Relaxed structures from a DFT study of Ti substituting for Al at the Σ3 (112)[1-10] symmetric tilt grain boundary in CsCl-type NiAl

They can include metastable forms and reference structures, such as a clean host or a free molecule. Learned potentials proposed many of the starting structures, and made any amorphous part.

A slab (Al87Ni88Ti), relaxed in r2SCAN with the first 24 atoms held:
176
Lattice="8.0999 4.9602 0 -8.0999 4.9602 0 0 0 37.57" pbc="T T F"
Al -3.037 2.486 18.064
Al 1.013 2.486 18.064
Ni -7.087 4.933 18.107
Ni -3.037 4.933 18.107
Ni 1.013 4.933 18.107
Ni 5.063 4.933 18.107
Al -3.037 7.446 18.064
Al 1.013 7.446 18.064
Al -1.012 0.849 19.371
Ni -5.062 3.335 19.375
Ni -1.012 3.335 19.375
Ni 3.038 3.335 19.375
Al -5.062 5.809 19.371
Al -1.012 5.809 19.371
Al 3.038 5.809 19.371
Ni -1.012 8.295 19.375
Ni -7.087 4.955 20.629
Ni -3.037 4.955 20.629
Ni 1.013 4.955 20.629
Ni 5.063 4.955 20.629
Al -3.037 2.508 20.678
Al 1.013 2.507 20.678
Al -3.037 7.468 20.678
Al 1.013 7.468 20.678
Al -3.039 4.103 6.503
Al 1.011 4.103 6.503
Al 5.061 4.103 6.503
Al 1.011 9.063 6.503
Ni 1.011 1.574 6.651
Ni -3.039 6.534 6.651
Ni 1.011 6.534 6.651
Ni 5.061 6.534 6.651
Al -1.014 2.48 7.501
Al 3.036 2.48 7.501
Al -1.013 7.44 7.501
Al 3.036 7.44 7.501
Ni -5.064 4.982 7.604
Ni -1.014 4.982 7.604
Ni 3.036 4.982 7.604
Ni 7.086 4.982 7.604
Al 1.012 0.807 8.839
Ni -3.038 3.287 8.804
Ni 1.012 3.287 8.804
Ni 5.062 3.287 8.804
Al -3.038 5.767 8.839
Al 1.012 5.767 8.839
Al 5.062 5.767 8.839
Ni 1.012 8.247 8.804
Ni -1.013 1.683 9.946
Al -5.063 4.146 9.935
Al -1.013 4.146 9.935
Al 3.037 4.146 9.934
Ni -5.062 6.643 9.946
Ni -1.012 6.643 9.946
Ni 3.038 6.643 9.945
Al -1.013 9.107 9.934
Al -3.038 2.472 11.135
Al 1.012 2.472 11.135
Ni -7.087 4.943 11.144
Ni -3.037 4.943 11.144
Ni 1.013 4.943 11.144
Ni 5.063 4.943 11.144
Al -3.037 7.432 11.135
Al 1.012 7.432 11.135
Al -1.012 0.829 12.292
Ni -5.062 3.303 12.279
Ni -1.012 3.303 12.279
Ni 3.038 3.303 12.278
Al -5.062 5.789 12.292
Al -1.012 5.789 12.292
Al 3.038 5.789 12.292
Ni -1.012 8.263 12.278
Ni 1.013 1.665 13.48
Al -3.037 4.14 13.465
Al 1.013 4.139 13.465
Al 5.063 4.14 13.465
Ni -3.037 6.625 13.48
Ni 1.013 6.625 13.48
Ni 5.063 6.625 13.48
Al 1.013 9.1 13.465
Al -1.012 2.484 14.644
Al 3.038 2.484 14.644
Ni -5.062 4.968 14.627
Ni -1.012 4.968 14.627
Ni 3.038 4.967 14.627
Ni 7.088 4.967 14.627
Al -1.012 7.444 14.644
Al 3.038 7.444 14.644
Al 1.013 0.83 15.806
Ni -3.037 3.327 15.789
Ni 1.013 3.326 15.789
Ni 5.063 3.327 15.789
Al -3.037 5.791 15.806
Al 1.013 5.79 15.806
Al 5.063 5.791 15.806
Ni 1.013 8.286 15.789
Ni -1.012 1.651 17.018
Al -5.062 4.141 16.985
Al -1.012 4.141 16.985
Al 3.038 4.141 16.985
Ni -5.063 6.612 17.017
Ni -1.012 6.612 17.017
Ni 3.038 6.611 17.018
Al -1.012 9.101 16.985
Ni -1.011 1.668 21.728
Ni -5.062 6.628 21.721
Ni -1.011 6.628 21.721
Ni 3.037 6.628 21.728
Al -5.061 4.159 21.758
Al -1.013 4.159 21.758
Al 3.038 4.161 21.756
Al -1.012 9.12 21.756
Al 1.014 0.849 22.932
Al -3.037 5.811 22.932
Al 1.012 5.809 22.932
Al 5.063 5.813 22.936
Ni -3.037 3.35 22.962
Ni 1.012 3.345 22.953
Ni 5.063 3.35 22.956
Ni 1.015 8.305 22.954
Al -1.012 2.506 24.095
Al 3.038 2.504 24.085
Ni -5.06 4.992 24.108
Ni -1.014 4.992 24.108
Ni 3.035 4.99 24.106
Ni 7.091 4.99 24.106
Al -1.012 7.464 24.085
Al 3.038 7.466 24.095
Ni 1.018 1.681 25.27
Al -3.037 4.174 25.296
Al 1.008 4.164 25.281
Al 5.063 4.174 25.287
Ni 1.007 6.641 25.27
Ni -3.037 6.657 25.261
Ni 5.063 6.656 25.278
Al 1.018 9.124 25.281
Al -1.012 0.853 26.431
Ni -5.062 3.323 26.44
Ni -1.013 3.323 26.44
Ni 3.038 3.322 26.415
Al -5.052 5.813 26.441
Al -1.022 5.813 26.441
Al 3.037 5.813 26.432
Ni -1.012 8.283 26.415
Al -3.037 2.53 27.645
Al 1.01 2.518 27.621
Ni -7.082 5.009 27.614
Ni 1.008 5.008 27.614
Ni 5.063 5.025 27.63
Al -3.037 7.481 27.636
Al 1.015 7.478 27.621
Ni -3.037 5.032 27.675
Al 3.044 4.132 28.724
Al -1.019 9.093 28.724
Ni -1.013 1.655 28.759
Al -5.055 4.145 28.756
Al -1.019 4.145 28.756
Ni -5.058 6.629 28.765
Ni -1.017 6.63 28.766
Ni 3.038 6.615 28.759
Ni 1.021 3.354 29.94
Ni 1.004 8.314 29.94
Al 1.008 0.863 30.03
Ni -3.038 3.328 30.003
Ni 5.063 3.336 29.973
Al 1.018 5.823 30.03
Al 5.063 5.807 30.079
Ti -3.037 5.788 30.178
Ni 3.016 4.911 30.907
Ni 7.11 4.912 30.907
Ni -5.111 4.915 30.975
Ni -0.963 4.916 30.975
Al -0.999 2.482 31.073
Al 3.005 2.477 31.115
Al -0.979 7.438 31.115
Al 3.024 7.442 31.073

A slab (Al87Ni88Ti), relaxed in r2SCAN with the first 24 atoms held:
176
Lattice="8.0999 4.9602 0 -8.0999 4.9602 0 0 0 37.57" pbc="T T F"
Al -3.037 2.486 18.064
Al 1.013 2.486 18.064
Ni -7.087 4.933 18.107
Ni -3.037 4.933 18.107
Ni 1.013 4.933 18.107
Ni 5.063 4.933 18.107
Al -3.037 7.446 18.064
Al 1.013 7.446 18.064
Al -1.012 0.849 19.371
Ni -5.062 3.335 19.375
Ni -1.012 3.335 19.375
Ni 3.038 3.335 19.375
Al -5.062 5.809 19.371
Al -1.012 5.809 19.371
Al 3.038 5.809 19.371
Ni -1.012 8.295 19.375
Ni -7.087 4.955 20.629
Ni -3.037 4.955 20.629
Ni 1.013 4.955 20.629
Ni 5.063 4.955 20.629
Al -3.037 2.508 20.678
Al 1.013 2.507 20.678
Al -3.037 7.468 20.678
Al 1.013 7.468 20.678
Al 5.062 4.049 6.489
Al -3.038 4.099 6.49
Al 0.976 4.079 6.481
Al 1.049 9.04 6.481
Ni 1.028 1.56 6.636
Ni 0.996 6.52 6.636
Ni 5.062 6.503 6.574
Ni -3.038 6.523 6.651
Al -1.004 2.477 7.482
Al 3.036 2.474 7.506
Al -1.011 7.434 7.508
Al 3.03 7.437 7.482
Ni -5.056 4.978 7.601
Ni -1.021 4.978 7.602
Ni 3 4.963 7.584
Ni 7.125 4.962 7.584
Ti 5.063 5.786 8.728
Al 1.016 0.802 8.834
Ni -3.035 3.309 8.798
Ni 1.008 3.283 8.797
Ni 5.062 3.275 8.812
Al -3.038 5.767 8.849
Al 1.008 5.762 8.834
Ni 1.018 8.243 8.797
Ni -1.01 1.678 9.931
Al -5.058 4.139 9.936
Al -1.015 4.14 9.937
Al 3.026 4.138 9.93
Ni 3.035 6.637 9.931
Al -1 9.098 9.93
Ni -5.068 6.628 9.957
Ni -1.007 6.628 9.957
Al -3.038 2.476 11.129
Al 1.014 2.475 11.135
Ni -7.075 4.945 11.147
Ni 1.001 4.945 11.148
Ni 5.063 4.944 11.105
Al -3.037 7.436 11.139
Al 1.012 7.436 11.135
Ni -3.037 4.957 11.163
Al -1.017 0.829 12.28
Ni -5.063 3.303 12.284
Ni -1.012 3.303 12.284
Ni 3.031 3.304 12.28
Al -5.064 5.791 12.302
Al -1.011 5.791 12.302
Al 3.043 5.789 12.28
Ni -1.006 8.264 12.28
Ni 1.006 1.664 13.483
Al -3.037 4.139 13.47
Al 1.013 4.139 13.466
Al 5.063 4.142 13.457
Ni -3.037 6.625 13.482
Ni 1.019 6.624 13.483
Ni 5.063 6.629 13.48
Al 1.013 9.099 13.466
Al -1.015 2.484 14.646
Al 3.036 2.485 14.644
Ni -5.064 4.968 14.635
Ni -1.01 4.968 14.635
Ni 3.039 4.971 14.62
Ni 7.088 4.97 14.62
Al -1.01 7.445 14.644
Al 3.041 7.445 14.646
Al 1.01 0.83 15.807
Ni -3.036 3.33 15.794
Ni 1.012 3.326 15.789
Ni 5.063 3.326 15.782
Al -3.037 5.793 15.808
Al 1.015 5.791 15.807
Al 5.063 5.79 15.805
Ni 1.016 8.287 15.789
Ni -1.013 1.651 17.019
Al -5.062 4.141 16.988
Al -1.012 4.141 16.988
Al 3.039 4.141 16.982
Ni -5.064 6.612 17.016
Ni -1.01 6.612 17.017
Ni 3.038 6.611 17.019
Al -1.013 9.102 16.982
Ni -1.012 1.669 21.723
Ni -5.062 6.629 21.723
Ni -1.011 6.629 21.723
Ni 3.038 6.629 21.723
Al -5.062 4.16 21.757
Al -1.012 4.16 21.757
Al 3.038 4.16 21.757
Al -1.012 9.12 21.757
Al 1.013 0.85 22.933
Al -3.037 5.811 22.933
Al 1.013 5.81 22.933
Al 5.063 5.811 22.933
Ni -3.037 3.347 22.957
Ni 1.013 3.346 22.957
Ni 5.063 3.347 22.957
Ni 1.013 8.307 22.957
Al -1.012 2.504 24.09
Al 3.038 2.504 24.09
Ni -5.061 4.99 24.106
Ni -1.012 4.99 24.106
Ni 3.038 4.991 24.106
Ni 7.088 4.99 24.106
Al -1.012 7.464 24.09
Al 3.038 7.464 24.09
Ni 1.013 1.689 25.272
Al -3.037 4.169 25.287
Al 1.013 4.169 25.287
Al 5.063 4.169 25.287
Ni -3.037 6.65 25.272
Ni 1.013 6.649 25.272
Ni 5.063 6.65 25.272
Al 1.013 9.129 25.287
Al -1.012 0.849 26.434
Ni -5.062 3.315 26.431
Ni -1.012 3.315 26.431
Ni 3.038 3.315 26.431
Al -5.062 5.809 26.434
Al -1.012 5.809 26.434
Al 3.038 5.809 26.434
Ni -1.012 8.275 26.431
Al -3.037 2.522 27.634
Al 1.013 2.522 27.634
Ni -7.087 5.02 27.626
Ni -3.037 5.02 27.626
Ni 1.013 5.02 27.626
Ni 5.063 5.02 27.626
Al -3.037 7.482 27.634
Al 1.013 7.482 27.634
Al -5.063 4.146 28.73
Al -1.013 4.146 28.73
Al 3.037 4.146 28.73
Al -1.012 9.106 28.73
Ni -1.012 1.667 28.764
Ni -5.062 6.627 28.764
Ni -1.012 6.627 28.764
Ni 3.038 6.627 28.764
Ni -3.038 3.36 29.967
Ni 1.012 3.36 29.967
Ni 5.061 3.36 29.967
Ni 1.012 8.32 29.967
Al 1.012 0.859 30.068
Al -3.038 5.819 30.068
Al 1.012 5.819 30.068
Al 5.062 5.819 30.068
Ni -5.063 4.915 30.918
Ni -1.013 4.915 30.918
Ni 3.037 4.915 30.918
Ni 7.087 4.915 30.918
Al -1.013 2.484 31.067
Al 3.037 2.483 31.067
Al -1.013 7.444 31.067
Al 3.037 7.444 31.067

A slab (Al87Ni88Ti), relaxed in r2SCAN with the first 24 atoms held:
176
Lattice="8.0999 4.9602 0 -8.0999 4.9602 0 0 0 37.57" pbc="T T F"
Al -3.037 2.486 18.064
Al 1.013 2.486 18.064
Ni -7.087 4.933 18.107
Ni -3.037 4.933 18.107
Ni 1.013 4.933 18.107
Ni 5.063 4.933 18.107
Al -3.037 7.446 18.064
Al 1.013 7.446 18.064
Al -1.012 0.849 19.371
Ni -5.062 3.335 19.375
Ni -1.012 3.335 19.375
Ni 3.038 3.335 19.375
Al -5.062 5.809 19.371
Al -1.012 5.809 19.371
Al 3.038 5.809 19.371
Ni -1.012 8.295 19.375
Ni -7.087 4.955 20.629
Ni -3.037 4.955 20.629
Ni 1.013 4.955 20.629
Ni 5.063 4.955 20.629
Al -3.037 2.508 20.678
Al 1.013 2.507 20.678
Al -3.037 7.468 20.678
Al 1.013 7.468 20.678
Al -3.039 4.104 6.503
Al 1.011 4.104 6.503
Al 5.061 4.104 6.503
Al 1.011 9.064 6.503
Ni 1.011 1.575 6.651
Ni -3.039 6.535 6.651
Ni 1.011 6.535 6.651
Ni 5.061 6.535 6.651
Al -1.013 2.48 7.501
Al 3.037 2.48 7.501
Al -1.014 7.44 7.501
Al 3.037 7.44 7.501
Ni -5.064 4.982 7.604
Ni -1.014 4.982 7.604
Ni 3.036 4.982 7.604
Ni 7.086 4.982 7.604
Al 1.012 0.807 8.839
Ni -3.038 3.287 8.805
Ni 1.012 3.287 8.805
Ni 5.062 3.287 8.804
Al -3.038 5.768 8.839
Al 1.012 5.768 8.839
Al 5.062 5.768 8.839
Ni 1.012 8.248 8.805
Ni -1.012 1.683 9.946
Al -5.063 4.147 9.935
Al -1.013 4.147 9.935
Al 3.037 4.147 9.935
Ni -5.062 6.643 9.946
Ni -1.012 6.643 9.946
Ni 3.038 6.643 9.946
Al -1.013 9.107 9.935
Al -3.037 2.472 11.135
Al 1.012 2.472 11.135
Ni -7.087 4.943 11.144
Ni -3.037 4.943 11.144
Ni 1.013 4.943 11.144
Ni 5.063 4.943 11.144
Al -3.037 7.433 11.135
Al 1.013 7.433 11.135
Al -1.012 0.83 12.292
Ni -5.062 3.303 12.279
Ni -1.012 3.303 12.279
Ni 3.038 3.303 12.278
Al -5.062 5.79 12.292
Al -1.012 5.79 12.291
Al 3.038 5.79 12.292
Ni -1.012 8.263 12.279
Ni 1.013 1.665 13.481
Al -3.037 4.14 13.465
Al 1.013 4.14 13.465
Al 5.063 4.14 13.465
Ni -3.037 6.625 13.48
Ni 1.013 6.625 13.48
Ni 5.063 6.626 13.481
Al 1.013 9.1 13.465
Al -1.012 2.484 14.644
Al 3.038 2.484 14.644
Ni -5.062 4.968 14.628
Ni -1.012 4.968 14.627
Ni 3.038 4.968 14.628
Ni 7.088 4.968 14.628
Al -1.012 7.444 14.644
Al 3.038 7.444 14.644
Al 1.013 0.831 15.806
Ni -3.036 3.327 15.789
Ni 1.013 3.327 15.789
Ni 5.064 3.327 15.789
Al -3.037 5.791 15.806
Al 1.013 5.791 15.806
Al 5.063 5.791 15.806
Ni 1.013 8.287 15.789
Ni -1.012 1.652 17.017
Al -5.062 4.141 16.985
Al -1.012 4.142 16.985
Al 3.038 4.141 16.985
Ni -5.062 6.611 17.018
Ni -1.012 6.612 17.017
Ni 3.038 6.611 17.018
Al -1.012 9.102 16.985
Ni -1.012 1.669 21.722
Ni -5.06 6.628 21.724
Ni -1.012 6.63 21.725
Ni 3.037 6.628 21.724
Al -5.063 4.159 21.756
Al -1.012 4.163 21.762
Al 3.038 4.159 21.756
Al -1.012 9.119 21.756
Al 1.014 0.85 22.929
Al -3.035 5.811 22.938
Al 1.011 5.81 22.938
Al 5.063 5.81 22.929
Ni -3.042 3.346 22.956
Ni 1.018 3.346 22.955
Ni 5.066 3.347 22.956
Ni 1.01 8.306 22.956
Al -1.012 2.507 24.084
Al 3.043 2.501 24.089
Ni -5.066 4.987 24.104
Ni -1.012 4.991 24.122
Ni 3.043 4.987 24.104
Ni 7.088 4.996 24.098
Al -1.012 7.465 24.099
Al 3.034 7.461 24.089
Ni 1.013 1.686 25.26
Al -3.042 4.168 25.283
Al 1.018 4.168 25.283
Al 5.07 4.166 25.287
Ni 5.063 6.646 25.26
Ni -3.035 6.651 25.285
Ni 1.012 6.651 25.285
Al 1.007 9.127 25.287
Al -1.012 0.853 26.429
Ni -5.071 3.305 26.43
Ni -1.012 3.322 26.418
Ni 3.047 3.305 26.43
Al -5.067 5.801 26.431
Al 3.043 5.801 26.431
Al -1.012 5.818 26.454
Ni -1.012 8.281 26.454
Al -3.037 2.519 27.618
Al 1.013 2.519 27.618
Ni -7.095 5.01 27.625
Ni -3.05 5.012 27.619
Ni 1.026 5.011 27.619
Ni 5.071 5.009 27.626
Al -3.033 7.473 27.651
Al 1.009 7.473 27.651
Ni -1.012 1.706 28.742
Al -5.066 4.136 28.732
Al 3.042 4.135 28.732
Al -1.012 4.157 28.708
Al -1.012 9.122 28.743
Ni -5.082 6.612 28.752
Ni 3.058 6.612 28.753
Ni -1.011 6.655 28.872
Ni -3.034 3.34 29.952
Ni 1.01 3.34 29.952
Ni 5.109 3.351 30.004
Ni 0.966 8.31 30.004
Al 1.011 0.858 30.07
Al -3.055 5.802 30.058
Al 1.032 5.801 30.059
Al 5.065 5.818 30.07
Ni -5.078 4.902 30.922
Ni -1.012 4.9 30.886
Ni 3.054 4.902 30.922
Ni 7.088 4.941 30.928
Al -1.012 2.471 31.094
Al 3.066 2.472 31.06
Al 3.009 7.432 31.06
Ti -1.012 7.488 31.188
